Relaxed structures from a DFT study of interstitial H in amorphous In-Zn oxide (In:Zn = 2:1)

They can include metastable forms and reference structures, such as a clean host or a free molecule. Learned potentials proposed many of the starting structures, and made any amorphous part.

A periodic cell (HIn48O96Zn24, charge -1), relaxed in HSE06:
169
Lattice="13.0218 0 0 0 13.0218 0 0 0 13.0218" pbc="T T T"
O 3.59 4.848 0.247
In 0.035 7.611 0.301
O 2.667 1.085 0.38
O 2.203 7.719 0.432
O 5.072 2.058 0.643
O 10.964 8.021 0.598
O 2.471 10.967 0.626
Zn 12.843 4.662 0.804
Zn 10.032 6.272 0.824
O 0.325 12.834 0.923
In 6.922 2.815 1.046
In 5.774 5.929 1.043
Zn 7.219 8.732 0.989
Zn 3.274 9.309 0.957
O 6.458 12.26 1.046
In 3.203 3.001 1.119
O 10.888 4.297 1.103
O 1.003 3.218 1.196
O 5.211 9.405 1.301
In 8.459 11.712 1.296
O 10.168 0.001 1.378
O 7.628 6.902 1.525
O 11.646 10.378 1.463
O 0.402 6.294 1.913
In 2.343 12.596 1.876
O 8.585 9.746 2.07
In 2.433 6.813 2.363
In 12.066 12.132 2.385
In 10.634 8.853 2.52
O 6.274 4.359 2.56
O 4.492 6.627 2.655
O 7.516 1.813 2.793
O 10.362 6.478 2.788
O 2.691 8.9 2.935
O 3.122 3.82 3.032
Zn 9.36 0.853 3.079
In 10.521 4.25 3.146
In 5.919 12.67 3.091
O 3.825 0.014 3.193
In 4.864 8.835 3.305
O 1.006 11.65 3.298
O 8.082 12.26 3.372
In 8.385 6.861 3.554
O 12.391 8.564 3.717
O 1.036 1.4 3.825
In 1.313 3.446 3.914
In 4.682 4.823 3.885
In 12.694 6.515 3.909
O 5.78 10.668 3.901
O 10.362 2.355 3.973
O 12.451 4.412 3.982
O 6.835 8.171 4
O 11.145 12.867 4.009
In 1.08 9.787 4.131
In 7.356 3.268 4.247
In 7.933 10.167 4.178
O 8.76 4.863 4.252
O 1.797 6.343 4.282
Zn 12.216 1.426 4.409
O 9.597 8.677 4.358
Zn 2.405 0.094 4.662
O 5.501 3.423 5.319
O 5.854 12.951 5.276
O 4.311 8.767 5.396
O 4.798 6.102 5.518
Zn 10.911 11.797 5.645
O 8.077 2 5.744
O 11.593 6.478 5.729
O 12.396 10.527 5.709
O 8.978 11.228 5.696
In 2.834 7.271 5.832
In 4.825 10.95 5.838
Zn 7.773 13.004 5.768
O 1.526 4.068 5.875
O 1.339 8.718 5.912
In 11.219 8.678 5.871
O 2.739 11.47 5.871
Zn 5.025 1.564 5.968
In 6.179 7.824 5.981
Zn 9.67 5.837 6.099
O 3.125 1.194 6.163
In 10.132 2.246 6.218
O 12.297 2.356 6.174
O 8.024 6.786 6.295
In 12.586 4.533 6.513
O 6.613 9.872 6.522
O 10.729 0.282 6.838
O 10.465 4.273 6.904
Zn 2.209 2.667 6.96
In 1.039 10.401 7.149
In 4.998 4.87 7.187
Zn 12.72 0.936 7.452
Zn 2.885 12.776 7.493
Zn 7.367 2.706 7.575
In 8.287 10.629 7.598
O 3.134 6.252 7.657
O 7.864 12.731 7.735
O 5.795 1.609 7.814
O 0.92 12.417 7.851
O 6.863 4.61 8.001
O 5.665 7.589 8.045
O 4.743 11.267 8.017
O 3.696 3.529 8.099
O 9.181 2.268 8.202
O 0.329 5.267 8.325
In 7.661 6.773 8.437
O 1.138 2.193 8.533
H 12.579 7.151 8.597
O 8.482 8.793 8.621
O 2.407 9.445 8.614
Zn 5.848 9.566 8.561
In 10.7 9.091 8.718
In 9.738 0.221 8.75
O 12.618 10.188 8.888
In 6.094 12.774 8.904
In 9.66 4.135 8.962
O 9.597 6.175 9.025
In 2.266 4.723 9.095
In 3.639 7.643 9.092
O 9.814 11.093 9.076
O 3.593 0.156 9.289
O 11.77 0.769 9.26
Zn 4.763 2.254 9.285
O 12.284 7.516 9.45
O 6.911 10.918 9.524
In 12.96 12.136 9.774
In 3.597 11.019 9.938
Zn 2.333 1.468 9.969
In 0.867 9.006 10.085
In 12.695 2.431 10.162
O 4.656 9.085 10.196
O 11.261 3.968 10.31
O 3.912 5.464 10.307
In 12.678 5.555 10.329
O 1.952 7.26 10.447
O 6.144 1.098 10.571
O 8.467 3.625 10.608
O 7.338 6.878 10.558
O 9.177 0.482 10.729
O 1.08 3.996 10.698
In 8.456 10.34 10.723
O 1.611 11.044 10.669
Zn 9.394 7.061 10.808
O 10.075 8.882 10.859
O 3.803 2.46 10.971
O 0.872 0.844 11.056
Zn 7.851 1.826 11.099
Zn 6.04 8.14 11.311
Zn 7.564 5.151 11.399
Zn 4.61 4.119 11.638
O 11.937 11.747 11.664
O 4.569 11.796 11.667
In 3.135 6.497 12.013
In 4.599 0.782 12.095
O 0.033 9.259 12.078
O 11.62 2.001 12.216
In 10.082 3.593 12.228
O 9.405 5.66 12.176
O 7.072 9.557 12.222
In 10.452 0.187 12.293
O 12.637 5.899 12.322
O 9.341 11.224 12.45
In 10.996 9.884 12.477
O 6.314 4.411 12.648
O 5.005 7.167 12.593
In 0.786 11.232 12.572
Zn 5.661 10.845 12.938
In 0.583 1.624 12.982
O 8.573 2.278 12.955
